Relaxed structures: Pt2PbSi2

In Pt2PbSi2, every Si atom was replaced by Ga or Ge. Each began in the structure of Pt2PbSi2, and the atoms and the lattice relaxed within its symmetry.

Pt2PbGa2 (P63/mmc), relaxed in PBEsol (our DFT code):
{"group": "P6_3/mmc", "cell": {"a": 4.099, "c": 13.155}, "sites": [["Ga", "4f", "1/3", "2/3", 0.5605], ["Pb", "2b", 0, 0, 0.25], ["Pt", "4f", "1/3", "2/3", 0.1325]]}

Pt2PbGa2 (P63/mmc), relaxed in BEEF-vdW (VASP):
{"group": "P6_3/mmc", "cell": {"a": 4.223, "c": 13.439}, "sites": [["Ga", "4f", "1/3", "2/3", 0.5629], ["Pb", "2b", 0, 0, 0.25], ["Pt", "4f", "1/3", "2/3", 0.1291]]}

Pt2PbGa2 (P63/mmc), relaxed in HSE06 (our DFT code):
{"group": "P6_3/mmc", "cell": {"a": 4.102, "c": 13.265}, "sites": [["Ga", "4f", "1/3", "2/3", 0.5594], ["Pb", "2b", 0, 0, 0.25], ["Pt", "4f", "1/3", "2/3", 0.133]]}

Pt2PbGe2 (P63/mmc), relaxed in PBEsol (our DFT code):
{"group": "P6_3/mmc", "cell": {"a": 4.215, "c": 12.684}, "sites": [["Ge", "4f", "1/3", "2/3", 0.5678], ["Pb", "2b", 0, 0, 0.25], ["Pt", "4f", "1/3", "2/3", 0.1317]]}

Pt2PbGe2 (P63/mmc), relaxed in BEEF-vdW (VASP):
{"group": "P6_3/mmc", "cell": {"a": 4.324, "c": 13.011}, "sites": [["Ge", "4f", "1/3", "2/3", 0.5679], ["Pb", "2b", 0, 0, 0.25], ["Pt", "4f", "1/3", "2/3", 0.1293]]}

Pt2PbGe2 (P63/mmc), relaxed in r2SCAN+SOC (our DFT code):
{"group": "P6_3/mmc", "cell": {"a": 4.214, "c": 12.793}, "sites": [["Ge", "4f", "1/3", "2/3", 0.5667], ["Pb", "2b", 0, 0, 0.25], ["Pt", "4f", "1/3", "2/3", 0.1308]]}

Pt2PbGe2 (P63/mmc), relaxed in HSE06 (our DFT code):
{"group": "P6_3/mmc", "cell": {"a": 4.217, "c": 12.737}, "sites": [["Ge", "4f", "1/3", "2/3", 0.5666], ["Pb", "2b", 0, 0, 0.25], ["Pt", "4f", "1/3", "2/3", 0.132]]}

Pt2PbGa2 (P63/mmc), held on the lattice of Pt2PbSi2, relaxed in r2SCAN (our DFT code):
{"group": "P6_3/mmc", "cell": {"a": 4.066, "c": 13.017}, "sites": [["Ga", "4f", "1/3", "2/3", 0.5599], ["Pb", "2b", 0, 0, 0.25], ["Pt", "4f", "1/3", "2/3", 0.1328]]}

Pt2PbGa2 (P63/mmc), held on the lattice of Pt2PbSi2, relaxed in PBEsol (our DFT code):
{"group": "P6_3/mmc", "cell": {"a": 4.059, "c": 12.862}, "sites": [["Ga", "4f", "1/3", "2/3", 0.5607], ["Pb", "2b", 0, 0, 0.25], ["Pt", "4f", "1/3", "2/3", 0.1338]]}

Pt2PbGa2 (P63/mmc), held on the lattice of Pt2PbSi2, relaxed in BEEF-vdW (VASP):
{"group": "P6_3/mmc", "cell": {"a": 4.098, "c": 13.712}, "sites": [["Ga", "4f", "1/3", "2/3", 0.5593], ["Pb", "2b", 0, 0, 0.25], ["Pt", "4f", "1/3", "2/3", 0.1297]]}

Pt2PbGa2 (P63/mmc), held on the lattice of Pt2PbSi2, relaxed in HSE06 (our DFT code):
{"group": "P6_3/mmc", "cell": {"a": 4.065, "c": 12.817}, "sites": [["Ga", "4f", "1/3", "2/3", 0.5602], ["Pb", "2b", 0, 0, 0.25], ["Pt", "4f", "1/3", "2/3", 0.1346]]}
